Relaxed structures from a DFT study of Cd on Ru's site at the coherent twin boundary on (10-12) in Ru (P63/mmc)

They can include metastable forms and reference structures, such as a clean host or a free molecule. Learned potentials proposed many of the starting structures, and made any amorphous part.

A guest at one site (CdRu263), relaxed in r2SCAN:
264
Lattice="8.1128 -6.3332 0 8.1128 6.3332 0 0 0 34.8499" pbc="T T T"
Ru 8.113 5.866 0.424
Ru 2.699 -0.396 0.458
Ru 5.407 -0.393 0.462
Ru 8.113 -0.403 0.464
Ru 10.819 -0.393 0.462
Ru 13.527 -0.396 0.458
Ru 5.352 -4.149 0.982
Cd 8.113 -4.146 0.981
Ru 10.874 -4.149 0.982
Ru 5.394 2.191 0.977
Ru 8.113 2.18 0.98
Ru 10.831 2.191 0.977
Ru 4.052 -2.132 2.025
Ru 12.173 -2.132 2.025
Ru 6.761 4.185 2.017
Ru 9.465 4.185 2.017
Ru 6.731 -2.077 2.064
Ru 9.495 -2.077 2.064
Ru 1.382 0.421 2.593
Ru 14.843 0.421 2.593
Ru 4.051 0.456 2.562
Ru 6.761 0.474 2.563
Ru 9.464 0.474 2.563
Ru 12.175 0.456 2.562
Ru 5.417 -3.854 3.62
Ru 10.809 -3.854 3.62
Ru 5.405 2.479 3.624
Ru 8.113 2.47 3.616
Ru 10.82 2.479 3.624
Ru 8.113 -3.833 3.695
Ru 2.693 -1.262 4.111
Ru 5.398 -1.264 4.13
Ru 8.113 -1.269 4.11
Ru 10.828 -1.264 4.13
Ru 13.533 -1.262 4.111
Ru 8.113 5.066 4.114
Ru 1.354 0.725 5.207
Ru 4.054 0.724 5.2
Ru 6.758 0.723 5.197
Ru 9.468 0.723 5.197
Ru 12.172 0.724 5.2
Ru 14.872 0.725 5.207
Ru 4.063 -3.033 5.727
Ru 6.754 -3.026 5.747
Ru 9.472 -3.026 5.747
Ru 12.162 -3.033 5.727
Ru 6.762 3.302 5.732
Ru 9.463 3.302 5.732
Ru 2.706 -1.04 6.697
Ru 5.408 -1.036 6.695
Ru 8.113 -1.028 6.7
Ru 10.818 -1.036 6.695
Ru 13.519 -1.04 6.697
Ru 8.113 5.296 6.696
Ru 8.113 -4.636 7.342
Ru 2.705 1.696 7.343
Ru 5.409 1.706 7.341
Ru 8.113 1.687 7.327
Ru 10.817 1.706 7.341
Ru 13.52 1.696 7.343
Ru 1.35 -0.157 8.644
Ru 4.06 -0.156 8.645
Ru 6.754 -0.152 8.648
Ru 9.472 -0.152 8.648
Ru 12.166 -0.156 8.645
Ru 14.875 -0.157 8.644
Ru 4.057 -2.744 8.65
Ru 6.76 -2.741 8.654
Ru 9.466 -2.741 8.654
Ru 12.169 -2.744 8.65
Ru 6.761 3.589 8.652
Ru 9.464 3.589 8.652
Ru 8.113 -4.639 9.958
Ru 2.703 1.693 9.959
Ru 5.408 1.697 9.955
Ru 8.113 1.688 9.96
Ru 10.818 1.697 9.955
Ru 13.522 1.693 9.959
Ru 2.704 -1.034 10.593
Ru 5.409 -1.033 10.597
Ru 8.113 -1.03 10.593
Ru 10.817 -1.033 10.597
Ru 13.521 -1.034 10.593
Ru 8.113 5.3 10.595
Ru 4.057 -3.031 11.564
Ru 6.761 -3.03 11.564
Ru 9.465 -3.03 11.564
Ru 12.169 -3.031 11.564
Ru 6.761 3.303 11.563
Ru 9.465 3.303 11.563
Ru 1.352 0.721 12.095
Ru 4.056 0.721 12.096
Ru 6.76 0.722 12.096
Ru 9.465 0.722 12.096
Ru 12.169 0.721 12.096
Ru 14.873 0.721 12.095
Ru 2.704 -1.27 13.172
Ru 5.409 -1.269 13.173
Ru 8.113 -1.269 13.173
Ru 10.817 -1.269 13.173
Ru 13.521 -1.27 13.172
Ru 8.113 5.063 13.172
Ru 5.409 -3.859 13.668
Ru 8.113 -3.858 13.667
Ru 10.817 -3.859 13.668
Ru 5.408 2.475 13.667
Ru 8.113 2.475 13.667
Ru 10.817 2.475 13.667
Ru 1.352 0.456 14.724
Ru 4.056 0.455 14.724
Ru 6.761 0.456 14.724
Ru 9.465 0.456 14.724
Ru 12.169 0.455 14.724
Ru 14.874 0.456 14.724
Ru 4.056 -2.137 15.264
Ru 6.761 -2.137 15.264
Ru 9.465 -2.137 15.264
Ru 12.169 -2.137 15.264
Ru 6.761 4.196 15.264
Ru 9.465 4.196 15.264
Ru 5.409 -4.145 16.3
Ru 8.113 -4.146 16.301
Ru 10.817 -4.145 16.3
Ru 5.409 2.187 16.301
Ru 8.113 2.188 16.301
Ru 10.817 2.187 16.301
Ru 2.704 -0.397 16.82
Ru 5.408 -0.397 16.819
Ru 8.113 -0.397 16.82
Ru 10.817 -0.397 16.819
Ru 13.522 -0.397 16.82
Ru 8.113 5.937 16.819
Ru 4.056 -2.417 17.885
Ru 6.76 -2.417 17.885
Ru 9.465 -2.417 17.885
Ru 12.169 -2.417 17.885
Ru 6.761 3.916 17.885
Ru 9.465 3.916 17.885
Ru 6.761 -5.001 18.404
Ru 9.465 -5.001 18.404
Ru 4.056 1.332 18.404
Ru 6.761 1.332 18.404
Ru 9.465 1.332 18.404
Ru 12.169 1.332 18.404
Ru 2.704 -0.676 19.441
Ru 5.409 -0.676 19.441
Ru 8.113 -0.676 19.441
Ru 10.817 -0.676 19.441
Ru 13.521 -0.676 19.441
Ru 8.113 5.657 19.441
Ru 5.408 -3.269 19.981
Ru 8.113 -3.269 19.981
Ru 10.817 -3.269 19.981
Ru 5.408 3.063 19.981
Ru 8.113 3.064 19.981
Ru 10.817 3.063 19.981
Ru 1.352 1.045 21.038
Ru 4.057 1.045 21.038
Ru 6.76 1.045 21.037
Ru 9.465 1.045 21.037
Ru 12.169 1.045 21.038
Ru 14.874 1.045 21.038
Ru 4.056 -1.544 21.532
Ru 6.76 -1.545 21.532
Ru 9.465 -1.545 21.532
Ru 12.169 -1.544 21.532
Ru 6.761 4.789 21.532
Ru 9.465 4.789 21.532
Ru 5.409 -3.534 22.611
Ru 8.113 -3.534 22.61
Ru 10.817 -3.534 22.611
Ru 5.408 2.799 22.61
Ru 8.113 2.799 22.611
Ru 10.817 2.799 22.61
Ru 8.113 -6.115 23.14
Ru 2.705 0.218 23.14
Ru 5.409 0.218 23.141
Ru 8.113 0.218 23.138
Ru 10.817 0.218 23.141
Ru 13.521 0.218 23.14
Ru 4.057 -1.779 24.109
Ru 6.76 -1.78 24.109
Ru 9.465 -1.78 24.109
Ru 12.169 -1.779 24.109
Ru 6.76 4.555 24.108
Ru 9.465 4.555 24.108
Ru 6.761 -4.512 24.75
Ru 9.465 -4.512 24.75
Ru 4.056 1.821 24.751
Ru 6.761 1.819 24.75
Ru 9.464 1.819 24.75
Ru 12.169 1.821 24.751
Ru 5.409 -2.66 26.057
Ru 8.113 -2.658 26.057
Ru 10.817 -2.66 26.057
Ru 2.704 -0.07 26.063
Ru 5.409 -0.072 26.058
Ru 8.113 -0.064 26.07
Ru 10.817 -0.072 26.058
Ru 13.522 -0.07 26.063
Ru 5.41 3.674 26.056
Ru 8.113 3.673 26.056
Ru 10.816 3.674 26.056
Ru 8.113 6.263 26.058
Ru 6.762 -4.511 27.367
Ru 9.464 -4.511 27.367
Ru 4.058 1.823 27.367
Ru 6.761 1.821 27.364
Ru 9.465 1.821 27.364
Ru 12.168 1.823 27.367
Ru 4.056 -1.785 28.005
Ru 6.76 -1.786 28.008
Ru 9.465 -1.786 28.008
Ru 12.169 -1.785 28.005
Ru 6.761 4.543 28.006
Ru 9.464 4.543 28.006
Ru 8.113 -6.116 28.979
Ru 2.704 0.211 28.969
Ru 5.409 0.213 28.978
Ru 8.113 0.213 28.971
Ru 10.817 0.213 28.978
Ru 13.521 0.211 28.969
Ru 5.408 -3.538 29.507
Ru 8.113 -3.537 29.51
Ru 10.818 -3.538 29.507
Ru 5.411 2.791 29.505
Ru 8.113 2.802 29.518
Ru 10.815 2.791 29.505
Ru 4.058 -1.547 30.582
Ru 6.762 -1.549 30.585
Ru 9.464 -1.549 30.585
Ru 12.168 -1.547 30.582
Ru 6.759 4.784 30.585
Ru 9.466 4.784 30.585
Ru 1.356 1.04 31.065
Ru 4.057 1.045 31.078
Ru 6.759 1.038 31.076
Ru 9.467 1.038 31.076
Ru 12.168 1.045 31.078
Ru 14.869 1.04 31.065
Ru 5.406 -3.277 32.131
Ru 8.113 -3.278 32.144
Ru 10.82 -3.277 32.131
Ru 5.41 3.064 32.145
Ru 8.113 3.054 32.138
Ru 10.816 3.064 32.145
Ru 2.714 -0.69 32.669
Ru 5.414 -0.689 32.689
Ru 8.113 -0.682 32.682
Ru 10.812 -0.689 32.689
Ru 13.512 -0.69 32.669
Ru 8.113 5.657 32.683
Ru 6.734 -5.039 33.659
Ru 9.492 -5.039 33.659
Ru 4.062 1.325 33.711
Ru 6.761 1.328 33.722
Ru 9.464 1.328 33.722
Ru 12.164 1.325 33.711
Ru 4.059 -2.418 34.242
Ru 6.735 -2.382 34.208
Ru 9.491 -2.382 34.208
Ru 12.167 -2.418 34.242
Ru 6.76 3.902 34.236
Ru 9.466 3.902 34.236

A guest at one site (CdRu263), relaxed in r2SCAN:
264
Lattice="8.1128 -6.3332 0 8.1128 6.3332 0 0 0 34.8499" pbc="T T T"
Ru 2.72 -0.4 0.464
Ru 5.35 -0.398 0.46
Cd 8.113 -0.4 0.458
Ru 10.876 -0.398 0.46
Ru 13.506 -0.4 0.464
Ru 8.113 5.941 0.46
Ru 5.406 -4.153 0.978
Ru 10.82 -4.153 0.978
Ru 8.113 -4.143 0.977
Ru 5.417 2.184 0.982
Ru 10.808 2.184 0.982
Ru 8.113 2.259 1.011
Ru 4.059 -2.139 2.018
Ru 12.166 -2.139 2.018
Ru 6.758 4.213 2.029
Ru 9.467 4.213 2.029
Ru 6.735 -2.176 2.054
Ru 9.491 -2.176 2.054
Ru 1.351 0.46 2.56
Ru 4.052 0.462 2.572
Ru 6.734 0.496 2.629
Ru 9.491 0.496 2.629
Ru 12.174 0.462 2.572
Ru 14.875 0.46 2.56
Ru 8.113 -3.854 3.621
Ru 5.414 -3.847 3.613
Ru 10.812 -3.847 3.613
Ru 5.399 2.486 3.631
Ru 8.113 2.473 3.617
Ru 10.827 2.486 3.631
Ru 2.703 -1.269 4.112
Ru 5.407 -1.264 4.124
Ru 8.113 -1.263 4.109
Ru 10.818 -1.264 4.124
Ru 13.523 -1.269 4.112
Ru 8.113 5.073 4.118
Ru 1.354 0.724 5.202
Ru 4.056 0.72 5.202
Ru 6.756 0.726 5.215
Ru 9.47 0.726 5.215
Ru 12.17 0.72 5.202
Ru 14.871 0.724 5.202
Ru 4.057 -3.029 5.731
Ru 6.761 -3.027 5.73
Ru 9.464 -3.027 5.73
Ru 12.168 -3.029 5.731
Ru 6.758 3.306 5.73
Ru 9.467 3.306 5.73
Ru 2.702 -1.026 6.699
Ru 5.407 -1.035 6.7
Ru 8.113 -1.029 6.694
Ru 10.819 -1.035 6.7
Ru 13.523 -1.026 6.699
Ru 8.113 5.296 6.692
Ru 8.113 -4.631 7.339
Ru 2.704 1.697 7.335
Ru 5.407 1.703 7.342
Ru 8.113 1.692 7.331
Ru 10.819 1.703 7.342
Ru 13.522 1.697 7.335
Ru 6.759 -2.744 8.646
Ru 9.467 -2.744 8.646
Ru 1.351 -0.153 8.649
Ru 4.056 -0.155 8.648
Ru 6.76 -0.154 8.647
Ru 9.465 -0.154 8.647
Ru 12.17 -0.155 8.648
Ru 14.874 -0.153 8.649
Ru 4.058 -2.743 8.657
Ru 12.168 -2.743 8.657
Ru 6.76 3.594 8.656
Ru 9.466 3.594 8.656
Ru 8.113 -4.635 9.95
Ru 2.703 1.695 9.956
Ru 5.408 1.696 9.956
Ru 8.113 1.695 9.953
Ru 10.817 1.696 9.956
Ru 13.522 1.695 9.956
Ru 2.704 -1.035 10.596
Ru 5.409 -1.034 10.595
Ru 8.113 -1.035 10.595
Ru 10.817 -1.034 10.595
Ru 13.522 -1.035 10.596
Ru 8.113 5.298 10.595
Ru 4.057 -3.031 11.563
Ru 6.76 -3.032 11.564
Ru 9.465 -3.032 11.564
Ru 12.169 -3.031 11.563
Ru 6.761 3.301 11.563
Ru 9.464 3.301 11.563
Ru 1.352 0.721 12.095
Ru 4.057 0.72 12.096
Ru 6.762 0.72 12.095
Ru 9.464 0.72 12.095
Ru 12.169 0.72 12.096
Ru 14.874 0.721 12.095
Ru 2.704 -1.27 13.173
Ru 5.409 -1.27 13.172
Ru 8.113 -1.27 13.173
Ru 10.817 -1.27 13.172
Ru 13.521 -1.27 13.173
Ru 8.113 5.063 13.172
Ru 5.408 -3.86 13.667
Ru 8.113 -3.859 13.667
Ru 10.817 -3.86 13.667
Ru 5.408 2.474 13.666
Ru 8.113 2.473 13.667
Ru 10.817 2.474 13.666
Ru 1.352 0.455 14.724
Ru 4.056 0.455 14.724
Ru 6.761 0.455 14.724
Ru 9.465 0.455 14.724
Ru 12.169 0.455 14.724
Ru 14.874 0.455 14.724
Ru 4.056 -2.138 15.264
Ru 6.761 -2.138 15.264
Ru 9.465 -2.138 15.264
Ru 12.169 -2.138 15.264
Ru 6.76 4.195 15.264
Ru 9.465 4.195 15.264
Ru 5.409 -4.147 16.3
Ru 8.113 -4.147 16.301
Ru 10.817 -4.147 16.3
Ru 5.409 2.186 16.301
Ru 8.113 2.186 16.3
Ru 10.817 2.186 16.301
Ru 2.704 -0.398 16.819
Ru 5.409 -0.398 16.819
Ru 8.113 -0.398 16.819
Ru 10.817 -0.398 16.819
Ru 13.521 -0.398 16.819
Ru 8.113 5.935 16.819
Ru 4.057 -2.418 17.885
Ru 6.761 -2.419 17.885
Ru 9.465 -2.419 17.885
Ru 12.169 -2.418 17.885
Ru 6.761 3.915 17.885
Ru 9.465 3.915 17.885
Ru 6.761 -5.003 18.404
Ru 9.465 -5.003 18.404
Ru 4.056 1.331 18.404
Ru 6.761 1.331 18.404
Ru 9.465 1.331 18.404
Ru 12.169 1.331 18.404
Ru 2.704 -0.678 19.441
Ru 5.409 -0.678 19.441
Ru 8.113 -0.678 19.441
Ru 10.817 -0.678 19.441
Ru 13.521 -0.678 19.441
Ru 8.113 5.655 19.441
Ru 5.408 -3.271 19.981
Ru 8.113 -3.271 19.981
Ru 10.817 -3.271 19.981
Ru 5.409 3.062 19.981
Ru 8.113 3.062 19.981
Ru 10.817 3.062 19.981
Ru 1.352 1.043 21.038
Ru 4.057 1.043 21.038
Ru 6.761 1.043 21.038
Ru 9.465 1.043 21.038
Ru 12.169 1.043 21.038
Ru 14.874 1.043 21.038
Ru 4.056 -1.546 21.532
Ru 6.761 -1.546 21.532
Ru 9.465 -1.546 21.532
Ru 12.169 -1.546 21.532
Ru 6.76 4.787 21.532
Ru 9.465 4.787 21.532
Ru 5.408 -3.537 22.61
Ru 8.113 -3.536 22.609
Ru 10.817 -3.537 22.61
Ru 5.408 2.797 22.61
Ru 8.113 2.798 22.61
Ru 10.817 2.797 22.61
Ru 8.113 -6.119 23.142
Ru 2.705 0.215 23.14
Ru 5.409 0.216 23.141
Ru 8.113 0.216 23.141
Ru 10.817 0.216 23.141
Ru 13.521 0.215 23.14
Ru 4.057 -1.782 24.109
Ru 6.761 -1.781 24.109
Ru 9.465 -1.781 24.109
Ru 12.168 -1.782 24.109
Ru 6.761 4.551 24.109
Ru 9.465 4.551 24.109
Ru 6.759 -4.513 24.749
Ru 9.466 -4.513 24.749
Ru 4.057 1.821 24.748
Ru 6.761 1.821 24.75
Ru 9.465 1.821 24.75
Ru 12.169 1.821 24.748
Ru 8.113 6.261 26.048
Ru 5.409 -2.661 26.057
Ru 8.113 -2.663 26.056
Ru 10.816 -2.661 26.057
Ru 2.705 -0.07 26.062
Ru 5.409 -0.071 26.057
Ru 8.113 -0.072 26.06
Ru 10.816 -0.071 26.057
Ru 13.521 -0.07 26.062
Ru 5.408 3.674 26.058
Ru 8.113 3.675 26.058
Ru 10.817 3.674 26.058
Ru 6.761 -4.519 27.363
Ru 9.464 -4.519 27.363
Ru 4.055 1.823 27.368
Ru 6.76 1.822 27.368
Ru 9.466 1.822 27.368
Ru 12.171 1.823 27.368
Ru 4.057 -1.786 28.008
Ru 6.762 -1.782 28.003
Ru 9.464 -1.782 28.003
Ru 12.169 -1.786 28.008
Ru 6.76 4.549 28.006
Ru 9.465 4.549 28.006
Ru 8.113 -6.114 28.987
Ru 2.701 0.21 28.971
Ru 5.407 0.215 28.973
Ru 8.113 0.216 28.974
Ru 10.818 0.215 28.973
Ru 13.524 0.21 28.971
Ru 5.407 -3.536 29.512
Ru 8.113 -3.539 29.502
Ru 10.818 -3.536 29.512
Ru 5.406 2.798 29.508
Ru 8.113 2.799 29.509
Ru 10.819 2.798 29.508
Ru 6.754 -1.552 30.573
Ru 9.472 -1.552 30.573
Ru 4.061 -1.545 30.587
Ru 12.165 -1.545 30.587
Ru 6.76 4.787 30.581
Ru 9.466 4.787 30.581
Ru 1.355 1.041 31.082
Ru 4.056 1.039 31.078
Ru 6.759 1.039 31.072
Ru 9.467 1.039 31.072
Ru 12.169 1.039 31.078
Ru 14.871 1.041 31.082
Ru 5.398 -3.277 32.127
Ru 8.113 -3.271 32.142
Ru 10.828 -3.277 32.127
Ru 5.421 3.054 32.144
Ru 8.113 3.058 32.144
Ru 10.805 3.054 32.144
Ru 8.113 -0.703 32.609
Ru 2.707 -0.683 32.677
Ru 5.413 -0.682 32.685
Ru 10.812 -0.682 32.685
Ru 13.519 -0.683 32.677
Ru 8.113 5.657 32.683
Ru 6.762 -5.019 33.72
Ru 9.463 -5.019 33.72
Ru 4.059 1.329 33.722
Ru 12.167 1.329 33.722
Ru 6.732 1.366 33.689
Ru 9.493 1.366 33.689
Ru 6.735 -2.474 34.199
Ru 9.491 -2.474 34.199
Ru 4.053 -2.423 34.236
Ru 12.173 -2.423 34.236
Ru 6.761 3.925 34.246
Ru 9.465 3.925 34.246
